Relaxed structures: P-31m Ta2N(10-10) on P3121 AlPO4(10-10)

2 cells of Ta2N(10-10) on 1 of AlPO4(10-10), with [0001] along [1-210]; the film is strained by +3.1% and −0.6% in the plane and −0.7% along its normal. The learned potential PET-MAD placed the film on the substrate, for up to three pairs of terminations. DFT then relaxed up to 6 Å on each side of the interface, with the rest of the substrate held and the rest of the film rigid, and the same atoms of each slab alone.

The interface (15 Al, 18 N, 60 O, 15 P and 36 Ta atoms), relaxed in r2SCAN+rVV10:
144
Lattice="4.8919 0 0 0 10.8831 0 0 0 50.4" pbc="T T F"
O 4.5 2.461 6.688
O 2.451 1.32 7.726
P 3.928 1.812 7.853
O 4.664 0.504 8.36
Al 1.43 0.247 8.528
O 3.707 8.447 9.063
O 3.943 2.711 9.157
O 1.906 10.123 9.789
P 2.846 8.904 10.148
O 1.879 7.85 10.734
Al 3.436 2.731 10.752
O 1.774 2.127 10.924
O 3.637 9.487 11.393
O 3.629 4.21 11.577
O 4.44 1.387 11.873
O 4.465 6.528 11.979
P 1.083 1.711 12.224
Al 1.153 7.257 12.155
P 3.583 5.421 12.526
Al 3.459 10.724 12.531
O 2.152 5.903 12.714
O 1.815 0.494 12.781
O 1.104 2.861 13.211
O 1.078 8.542 13.371
O 4.102 4.93 13.882
O 4.196 10.214 14.018
Al 0.189 3.628 14.499
P 0.192 9.069 14.499
O 4.196 7.925 14.981
O 4.102 2.325 15.117
O 1.083 9.581 15.624
O 1.154 4.297 15.774
O 2.153 1.303 16.242
O 1.988 6.586 16.256
P 3.573 1.814 16.452
Al 3.575 7.255 16.454
Al 1.129 0 16.781
P 1.127 5.442 16.783
O 4.434 0.669 16.979
O 4.599 5.953 16.993
O 3.6 2.959 17.461
O 3.529 8.558 17.611
O 1.656 4.93 18.118
O 1.75 10.214 18.254
Al 2.635 3.628 18.736
P 2.638 9.069 18.736
O 1.75 7.925 19.217
O 1.656 2.325 19.353
O 3.529 9.581 19.861
O 3.6 4.297 20.011
O 4.599 1.303 20.479
O 4.434 6.586 20.492
P 1.127 1.814 20.688
Al 1.129 7.255 20.691
Al 3.575 0 21.017
P 3.573 5.442 21.02
O 1.988 0.669 21.216
O 2.153 5.953 21.23
O 1.154 2.959 21.697
O 1.083 8.558 21.847
O 4.102 4.93 22.355
O 4.196 10.214 22.491
Al 0.189 3.628 22.972
P 0.192 9.069 22.972
O 4.196 7.925 23.454
O 4.102 2.325 23.59
O 1.062 9.59 24.124
O 1.173 4.275 24.23
O 1.784 6.687 24.379
O 2.18 1.347 24.75
Al 3.38 7.32 24.86
P 3.606 1.839 24.955
P 1.109 5.521 25.091
Al 1.195 0.01 25.326
O 4.45 5.823 25.374
O 4.498 0.726 25.489
O 3.639 3.034 25.925
O 3.138 8.153 26.302
O 1.835 5.233 26.394
Al 3.473 4.613 26.577
O 2.043 10.342 26.708
P 2.73 9.162 27.436
O 4.229 4.951 28.021
O 4.02 9.597 28.092
O 1.717 8.521 28.358
O 4.5 7.099 29.236
P 3.994 5.683 29.38
Al 0.231 8.842 29.395
O 2.526 5.498 29.737
O 4.85 4.852 30.375
N 2.566 1.922 31.728
Ta 1.571 5.607 31.69
Ta 1.548 0.131 31.768
Ta 3.656 3.633 31.801
N 2.655 7.336 31.785
Ta 3.689 9.068 31.833
Ta 3.86 0.991 33.128
N 0.191 4.646 33.063
N 0.175 10.066 33.087
Ta 1.31 2.793 33.168
Ta 3.889 6.432 33.22
Ta 1.329 8.209 33.151
Ta 1.379 0.062 34.639
Ta 3.824 3.737 34.643
N 2.599 1.906 34.679
Ta 1.389 5.502 34.656
N 2.605 7.342 34.691
Ta 3.844 9.2 34.675
Ta 3.829 1.02 36.196
Ta 1.374 2.8 36.207
N 2.606 4.624 36.21
Ta 3.829 6.447 36.221
Ta 1.377 8.241 36.202
N 2.597 10.068 36.206
Ta 1.353 0.088 37.71
N 0.161 1.903 37.708
Ta 3.852 3.721 37.71
Ta 1.353 5.53 37.71
N 0.161 7.345 37.708
Ta 3.852 9.162 37.71
Ta 3.831 1.007 39.221
Ta 1.38 2.799 39.218
N 2.605 4.626 39.211
Ta 3.831 6.449 39.221
Ta 1.38 8.241 39.218
N 2.605 10.068 39.211
Ta 1.368 0.073 40.726
Ta 3.837 3.737 40.728
Ta 1.368 5.514 40.726
Ta 3.837 9.178 40.728
N 2.604 1.904 40.751
N 2.604 7.345 40.751
Ta 3.863 0.966 42.258
Ta 1.343 2.835 42.255
N 0.159 4.621 42.332
Ta 3.863 6.407 42.258
Ta 1.343 8.277 42.255
N 0.159 10.063 42.332
Ta 1.599 0.148 43.605
Ta 3.611 3.655 43.61
Ta 1.599 5.589 43.605
Ta 3.611 9.096 43.61
N 2.601 1.904 43.751
N 2.601 7.346 43.751

The slab of P3121 AlPO4(10-10) alone (15 Al, 60 O and 15 P atoms), relaxed in r2SCAN+rVV10:
90
Lattice="4.8919 0 0 0 10.8831 0 0 0 38.4" pbc="T T F"
O 4.5 2.461 7.148
O 2.451 1.32 8.186
P 3.928 1.812 8.313
O 4.664 0.504 8.82
Al 1.43 0.247 8.988
O 3.707 8.447 9.523
O 3.943 2.711 9.617
O 1.906 10.123 10.249
P 2.846 8.904 10.608
Al 3.436 2.731 11.212
O 1.879 7.85 11.194
O 1.774 2.127 11.384
O 3.637 9.487 11.853
O 3.629 4.21 12.037
O 4.44 1.387 12.333
O 4.465 6.528 12.439
Al 1.153 7.257 12.615
P 1.083 1.711 12.684
P 3.583 5.421 12.986
Al 3.459 10.724 12.991
O 1.815 0.494 13.242
O 2.152 5.903 13.174
O 1.104 2.861 13.671
O 1.078 8.542 13.832
O 4.102 4.93 14.342
O 4.196 10.214 14.478
Al 0.189 3.628 14.959
P 0.192 9.069 14.959
O 4.196 7.925 15.441
O 4.102 2.325 15.577
O 1.083 9.581 16.084
O 1.154 4.297 16.234
O 2.153 1.303 16.702
O 1.988 6.586 16.716
P 3.573 1.814 16.912
Al 3.575 7.255 16.914
Al 1.129 0 17.241
P 1.127 5.442 17.243
O 4.434 0.669 17.439
O 4.599 5.953 17.453
O 3.6 2.959 17.921
O 3.529 8.558 18.071
O 1.656 4.93 18.578
O 1.75 10.214 18.714
Al 2.635 3.628 19.196
P 2.638 9.069 19.196
O 1.75 7.925 19.677
O 1.656 2.325 19.814
O 3.529 9.581 20.321
O 3.6 4.297 20.471
O 4.599 1.303 20.939
O 4.434 6.586 20.952
P 1.127 1.814 21.148
Al 1.129 7.255 21.151
Al 3.575 0 21.477
P 3.573 5.442 21.48
O 1.988 0.669 21.676
O 2.153 5.953 21.69
O 1.154 2.959 22.157
O 1.083 8.558 22.307
O 4.102 4.93 22.815
O 4.196 10.214 22.951
Al 0.189 3.628 23.432
P 0.192 9.069 23.432
O 4.196 7.925 23.914
O 4.102 2.325 24.05
O 1.082 9.602 24.553
O 1.127 4.393 24.689
O 1.833 6.75 25.145
O 2.163 1.349 25.235
P 3.594 1.835 25.414
Al 3.477 7.397 25.404
P 1.103 5.529 25.692
Al 1.163 10.87 25.791
O 4.475 0.72 25.945
O 4.457 5.852 26.029
O 3.656 3.044 26.364
O 3.639 8.627 26.543
O 1.787 5.09 26.983
Al 3.456 4.522 27.193
O 1.88 10.253 27.199
P 2.856 9.21 27.797
O 1.925 7.995 28.179
O 4 4.64 28.759
O 3.737 9.682 28.857
Al 1.427 7.068 29.497
O 4.666 6.816 29.669
P 3.939 5.48 30.109
O 2.452 5.944 30.209
O 4.49 4.788 31.254

The strained slab of P-31m Ta2N(10-10) alone (18 N and 36 Ta atoms), relaxed in r2SCAN+rVV10:
54
Lattice="4.8919 0 0 0 10.8831 0 0 0 25.6" pbc="T T F"
N 2.555 1.953 6.817
N 2.555 7.395 6.817
Ta 1.503 0.228 6.918
Ta 3.606 3.679 6.918
Ta 1.503 5.669 6.918
Ta 3.606 9.121 6.918
Ta 3.823 1.036 8.229
Ta 1.286 2.872 8.229
N 0.108 4.674 8.184
Ta 3.823 6.477 8.229
Ta 1.286 8.313 8.229
N 0.108 10.116 8.184
Ta 1.325 0.123 9.754
N 2.555 1.953 9.776
Ta 3.783 3.785 9.754
Ta 1.325 5.564 9.754
N 2.555 7.395 9.776
Ta 3.783 9.226 9.754
Ta 3.782 1.061 11.291
Ta 1.326 2.847 11.289
N 2.554 4.675 11.302
Ta 3.782 6.502 11.291
Ta 1.326 8.289 11.289
N 2.554 10.116 11.302
Ta 1.304 0.137 12.802
N 0.111 1.952 12.799
Ta 3.803 3.769 12.801
Ta 1.304 5.579 12.802
N 0.111 7.393 12.799
Ta 3.803 9.211 12.801
Ta 3.781 1.056 14.312
Ta 1.33 2.848 14.31
N 2.556 4.675 14.302
Ta 3.781 6.497 14.312
Ta 1.33 8.29 14.31
N 2.556 10.117 14.302
Ta 1.319 0.121 15.817
N 2.555 1.952 15.842
Ta 3.788 3.785 15.819
Ta 1.319 5.563 15.817
N 2.555 7.394 15.842
Ta 3.788 9.227 15.819
Ta 3.814 1.014 17.349
Ta 1.294 2.884 17.346
Ta 3.814 6.456 17.349
Ta 1.294 8.325 17.346
N 0.11 4.67 17.423
N 0.11 10.111 17.423
Ta 1.55 0.196 18.697
Ta 3.561 3.704 18.701
Ta 1.55 5.638 18.697
Ta 3.561 9.145 18.701
N 2.552 1.953 18.842
N 2.552 7.394 18.842
